Relaxed structures from a DFT study of Ti(N(CH3)2)Cp adsorbed on Al-terminated Al3Ti(110)

They can include metastable forms and reference structures, such as a clean host or a free molecule. Learned potentials proposed many of the starting structures, and made any amorphous part.

A slab (Al66C7H11NTi19), relaxed in rev-vdW-DF2 with the first 48 atoms held:
104
Lattice="10.842 0 0 -2.7105 12.9145 0 0 0 25" pbc="T T F"
Al 1.355 2.152 6
Al 4.066 2.152 6
Al 6.776 2.152 6
Al 9.487 2.152 6
Al -1.355 6.457 6
Al 1.355 6.457 6
Al 4.066 6.457 6
Al 6.776 6.457 6
Al -1.355 10.762 6
Al 1.355 10.762 6
Al 4.066 10.762 6
Al 6.776 10.762 6
Al 0 0 7.355
Ti 2.711 0 7.355
Al 5.421 0 7.355
Ti 8.132 0 7.355
Ti 0 4.305 7.355
Al 2.71 4.305 7.355
Ti 5.421 4.305 7.355
Al 8.132 4.305 7.355
Al 0 8.61 7.355
Ti 2.711 8.61 7.355
Al 5.421 8.61 7.355
Ti 8.131 8.61 7.355
Al 1.355 2.152 8.71
Al 4.066 2.152 8.71
Al 6.776 2.152 8.71
Al 9.487 2.152 8.71
Al -1.355 6.457 8.71
Al 1.355 6.457 8.71
Al 4.066 6.457 8.71
Al 6.776 6.457 8.71
Al -1.355 10.762 8.71
Al 1.355 10.762 8.71
Al 4.066 10.762 8.71
Al 6.776 10.762 8.71
Ti 0 0 10.066
Al 2.711 0 10.066
Ti 5.421 0 10.066
Al 8.132 0 10.066
Al 0 4.305 10.066
Ti 2.71 4.305 10.066
Al 5.421 4.305 10.066
Ti 8.132 4.305 10.066
Ti 0 8.61 10.066
Al 2.711 8.61 10.066
Ti 5.421 8.61 10.066
Al 8.131 8.61 10.066
Al 1.355 2.156 11.369
Al 6.776 2.16 11.401
Al 9.481 2.158 11.386
Al -1.352 6.462 11.41
Al 1.358 6.459 11.415
Al 4.066 6.453 11.411
Al 6.779 6.454 11.41
Al -1.36 10.762 11.429
Al 1.356 10.76 11.412
Al 4.068 10.76 11.36
Al 6.769 10.752 11.398
Al 4.062 2.155 11.455
Ti 8.134 0 12.773
Ti 0.003 4.294 12.787
Ti 5.421 4.292 12.799
Ti 2.719 8.63 12.782
Ti 8.134 8.618 12.785
Ti -0.012 12.912 12.756
Al 5.431 8.577 12.943
Al 2.717 12.899 12.917
Al 8.112 12.901 12.915
Al 2.719 4.277 12.999
Al 8.13 4.32 12.952
Al 0.007 8.661 13.003
Al 1.354 2.116 14
Al 9.47 2.165 14.014
Al 4.118 10.739 13.969
Al 6.775 10.749 14.049
Al 6.782 2.152 14.055
Al -1.346 6.463 14.062
Al 1.36 6.469 14.066
Al 4.06 6.461 14.066
Al 6.78 6.456 14.071
Al -1.393 10.776 14.125
Al 4.082 2.109 14.167
Al 1.393 10.799 14.182
Ti -0.053 12.822 15.577
N 1.356 11.269 16.102
H 2.863 12.777 16.093
H 10.452 0.3 16.19
H 1.023 2.602 16.376
H 0.087 9.615 16.51
H 3.428 11.164 16.615
C 0.564 0.429 16.699
C 1.345 1.618 16.722
C 2.577 11.875 16.658
H 1.809 9.354 16.909
C 0.989 10.097 16.916
C -1.457 12.352 17.433
C 2.53 1.362 17.471
H -1.8 11.334 17.603
H 3.311 2.084 17.697
H 2.437 12.154 17.717
C 2.46 0.021 17.92
H 0.795 10.378 17.966
H 0.486 12.44 18.545

A slab (Al66C7H11NTi19), relaxed in rev-vdW-DF2 with the first 48 atoms held:
104
Lattice="10.842 0 0 -2.7105 12.9145 0 0 0 25" pbc="T T F"
Al 1.355 2.152 6
Al 4.066 2.152 6
Al 6.776 2.152 6
Al 9.487 2.152 6
Al -1.355 6.457 6
Al 1.355 6.457 6
Al 4.066 6.457 6
Al 6.776 6.457 6
Al -1.355 10.762 6
Al 1.355 10.762 6
Al 4.066 10.762 6
Al 6.776 10.762 6
Al 0 0 7.355
Ti 2.711 0 7.355
Al 5.421 0 7.355
Ti 8.132 0 7.355
Ti 0 4.305 7.355
Al 2.71 4.305 7.355
Ti 5.421 4.305 7.355
Al 8.132 4.305 7.355
Al 0 8.61 7.355
Ti 2.711 8.61 7.355
Al 5.421 8.61 7.355
Ti 8.131 8.61 7.355
Al 1.355 2.152 8.71
Al 4.066 2.152 8.71
Al 6.776 2.152 8.71
Al 9.487 2.152 8.71
Al -1.355 6.457 8.71
Al 1.355 6.457 8.71
Al 4.066 6.457 8.71
Al 6.776 6.457 8.71
Al -1.355 10.762 8.71
Al 1.355 10.762 8.71
Al 4.066 10.762 8.71
Al 6.776 10.762 8.71
Ti 0 0 10.066
Al 2.711 0 10.066
Ti 5.421 0 10.066
Al 8.132 0 10.066
Al 0 4.305 10.066
Ti 2.71 4.305 10.066
Al 5.421 4.305 10.066
Ti 8.132 4.305 10.066
Ti 0 8.61 10.066
Al 2.711 8.61 10.066
Ti 5.421 8.61 10.066
Al 8.131 8.61 10.066
Al 6.77 2.145 11.41
Al 1.355 2.159 11.413
Al 4.063 2.153 11.409
Al 9.486 2.152 11.412
Al 6.784 6.447 11.397
Al 1.355 6.455 11.413
Al 4.071 6.457 11.428
Al 9.485 6.456 11.361
Al -1.355 10.77 11.399
Al 4.065 10.766 11.37
Al 6.782 10.768 11.387
Al 1.358 10.764 11.454
Ti -0.009 4.327 12.783
Ti 5.418 4.312 12.783
Ti 2.723 8.607 12.754
Ti 8.129 8.61 12.773
Ti 0 12.907 12.796
Ti 5.417 12.897 12.788
Al 8.12 4.271 12.943
Al -0.006 8.593 12.917
Al 5.441 8.598 12.914
Al 0.003 0.018 12.954
Al 2.704 4.358 13.004
Al 2.7 12.883 12.997
Al 6.777 6.445 14.046
Al 9.434 6.436 13.971
Al 4.066 10.725 14.001
Al 6.794 10.773 14.017
Al 6.769 2.143 14.067
Al 1.353 2.172 14.067
Al 4.062 2.158 14.06
Al 9.486 2.155 14.069
Al 4.102 6.473 14.123
Al -1.361 10.764 14.053
Al 1.318 6.494 14.183
Al 1.337 10.721 14.167
Ti 2.761 8.521 15.575
N 1.358 6.963 16.103
H -0.162 8.458 16.093
H 5.809 8.911 16.189
H 4.399 11.217 16.373
H 2.642 5.32 16.513
H -0.712 6.843 16.622
C 0.134 7.561 16.66
C 4.854 9.043 16.698
C 4.074 10.234 16.718
H 0.92 5.045 16.912
C 1.735 5.794 16.917
C 4.162 8.054 17.433
C 2.888 9.981 17.467
H 4.503 7.036 17.606
H 0.275 7.845 17.718
H 2.11 10.705 17.691
C 2.956 8.64 17.918
H 1.927 6.08 17.967
H 2.22 8.147 18.546

A slab (Al66C7H11NTi19), relaxed in rev-vdW-DF2 with the first 48 atoms held:
104
Lattice="10.842 0 0 -2.7105 12.9145 0 0 0 25" pbc="T T F"
Al 1.355 2.152 6
Al 4.066 2.152 6
Al 6.776 2.152 6
Al 9.487 2.152 6
Al -1.355 6.457 6
Al 1.355 6.457 6
Al 4.066 6.457 6
Al 6.776 6.457 6
Al -1.355 10.762 6
Al 1.355 10.762 6
Al 4.066 10.762 6
Al 6.776 10.762 6
Al 0 0 7.355
Ti 2.711 0 7.355
Al 5.421 0 7.355
Ti 8.132 0 7.355
Ti 0 4.305 7.355
Al 2.71 4.305 7.355
Ti 5.421 4.305 7.355
Al 8.132 4.305 7.355
Al 0 8.61 7.355
Ti 2.711 8.61 7.355
Al 5.421 8.61 7.355
Ti 8.131 8.61 7.355
Al 1.355 2.152 8.71
Al 4.066 2.152 8.71
Al 6.776 2.152 8.71
Al 9.487 2.152 8.71
Al -1.355 6.457 8.71
Al 1.355 6.457 8.71
Al 4.066 6.457 8.71
Al 6.776 6.457 8.71
Al -1.355 10.762 8.71
Al 1.355 10.762 8.71
Al 4.066 10.762 8.71
Al 6.776 10.762 8.71
Ti 0 0 10.066
Al 2.711 0 10.066
Ti 5.421 0 10.066
Al 8.132 0 10.066
Al 0 4.305 10.066
Ti 2.71 4.305 10.066
Al 5.421 4.305 10.066
Ti 8.132 4.305 10.066
Ti 0 8.61 10.066
Al 2.711 8.61 10.066
Ti 5.421 8.61 10.066
Al 8.131 8.61 10.066
Al 1.353 2.151 11.413
Al 4.066 2.155 11.411
Al 6.775 2.154 11.41
Al 9.484 2.152 11.409
Al 4.055 6.443 11.431
Al 6.783 6.442 11.421
Al -1.349 6.459 11.355
Al 1.351 6.458 11.389
Al -1.352 10.764 11.395
Al 1.355 10.766 11.386
Al 4.064 10.771 11.384
Al 6.783 10.766 11.464
Ti 2.709 0.002 12.781
Ti 8.13 0.01 12.771
Ti 0.002 4.305 12.77
Ti 5.418 4.304 12.772
Ti 2.721 8.622 12.774
Al 5.44 8.565 12.818
Ti 8.149 8.603 12.76
Al 0.014 8.626 12.945
Al 5.426 0.019 12.974
Al 2.718 4.309 12.976
Al 8.124 4.305 12.988
Al 8.118 12.897 12.994
Al 1.364 6.446 14.023
Al -1.309 6.453 13.955
Al 4.108 10.735 14.015
Al -1.354 10.769 14.037
Al 1.356 10.784 14.013
Al 9.494 2.136 14.065
Al 1.355 2.153 14.066
Al 4.06 2.168 14.066
Al 6.775 2.161 14.069
Al 4.064 6.495 14.116
Al 6.795 6.493 14.194
Al 6.762 10.687 14.176
Ti 5.354 8.538 15.59
N 6.787 6.924 16.106
H 8.323 8.4 16.134
H 2.329 8.816 16.296
H 3.684 11.156 16.423
H 5.491 5.288 16.501
H 8.854 6.768 16.63
C 8.016 7.497 16.68
C 3.288 8.976 16.784
C 4.035 10.184 16.772
C 6.383 5.769 16.926
H 7.196 5.017 16.953
C 4.03 8.005 17.493
C 5.251 9.962 17.483
H 3.728 6.976 17.669
H 7.878 7.755 17.745
H 6.021 10.705 17.676
C 5.232 8.622 17.941
H 6.166 6.062 17.969
H 6.005 8.149 18.539

A slab (Al66C7H11NTi19), relaxed in rev-vdW-DF2 with the first 48 atoms held:
104
Lattice="10.842 0 0 -2.7105 12.9145 0 0 0 25" pbc="T T F"
Al 1.355 2.152 6
Al 4.066 2.152 6
Al 6.776 2.152 6
Al 9.487 2.152 6
Al -1.355 6.457 6
Al 1.355 6.457 6
Al 4.066 6.457 6
Al 6.776 6.457 6
Al -1.355 10.762 6
Al 1.355 10.762 6
Al 4.066 10.762 6
Al 6.776 10.762 6
Al 0 0 7.355
Ti 2.711 0 7.355
Al 5.421 0 7.355
Ti 8.132 0 7.355
Ti 0 4.305 7.355
Al 2.71 4.305 7.355
Ti 5.421 4.305 7.355
Al 8.132 4.305 7.355
Al 0 8.61 7.355
Ti 2.711 8.61 7.355
Al 5.421 8.61 7.355
Ti 8.131 8.61 7.355
Al 1.355 2.152 8.71
Al 4.066 2.152 8.71
Al 6.776 2.152 8.71
Al 9.487 2.152 8.71
Al -1.355 6.457 8.71
Al 1.355 6.457 8.71
Al 4.066 6.457 8.71
Al 6.776 6.457 8.71
Al -1.355 10.762 8.71
Al 1.355 10.762 8.71
Al 4.066 10.762 8.71
Al 6.776 10.762 8.71
Ti 0 0 10.066
Al 2.711 0 10.066
Ti 5.421 0 10.066
Al 8.132 0 10.066
Al 0 4.305 10.066
Ti 2.71 4.305 10.066
Al 5.421 4.305 10.066
Ti 8.132 4.305 10.066
Ti 0 8.61 10.066
Al 2.711 8.61 10.066
Ti 5.421 8.61 10.066
Al 8.131 8.61 10.066
Al 1.353 2.153 11.388
Al 4.055 2.165 11.429
Al 6.782 2.167 11.422
Al 9.494 2.151 11.357
Al 1.357 6.455 11.409
Al 4.066 6.457 11.407
Al 6.77 6.459 11.414
Al 9.483 6.455 11.415
Al -1.357 10.759 11.388
Al 1.354 10.753 11.385
Al 6.778 10.758 11.393
Al 4.072 10.758 11.463
Al 5.439 0.043 12.818
Ti 8.148 0.002 12.76
Ti 0.002 4.304 12.771
Ti 5.417 4.304 12.77
Ti 2.709 8.602 12.768
Ti 8.129 8.604 12.783
Ti 0.01 12.905 12.775
Al -2.697 12.898 12.946
Al 2.718 4.298 12.974
Al 8.121 4.304 12.991
Al 0.006 8.593 12.974
Al 5.406 8.623 12.993
Al 1.359 2.163 14.022
Al 9.529 2.154 13.957
Al -1.354 10.741 14.013
Al 1.394 10.789 14.015
Al 6.78 10.753 14.036
Al 4.064 2.116 14.114
Al 6.773 6.448 14.069
Al -1.357 6.46 14.073
Al 1.355 6.454 14.066
Al 4.067 6.453 14.057
Al 6.796 2.115 14.195
Al 4.049 10.833 14.175
Ti 5.347 0.07 15.59
H 8.307 0.191 16.136
N 6.782 1.678 16.106
H -0.39 12.704 16.286
H 0.967 10.367 16.424
H 5.496 3.322 16.5
H 8.851 1.818 16.629
C 8.007 1.097 16.681
C 1.315 11.34 16.772
C 0.566 12.547 16.777
C 6.385 2.836 16.927
H 7.203 3.582 16.955
C 4.015 0.606 17.487
C 2.528 11.565 17.487
H 7.866 0.841 17.746
H 3.711 1.635 17.658
H 3.298 10.824 17.685
C 2.506 12.907 17.942
H 6.165 2.544 17.969
H 5.986 0.468 18.541
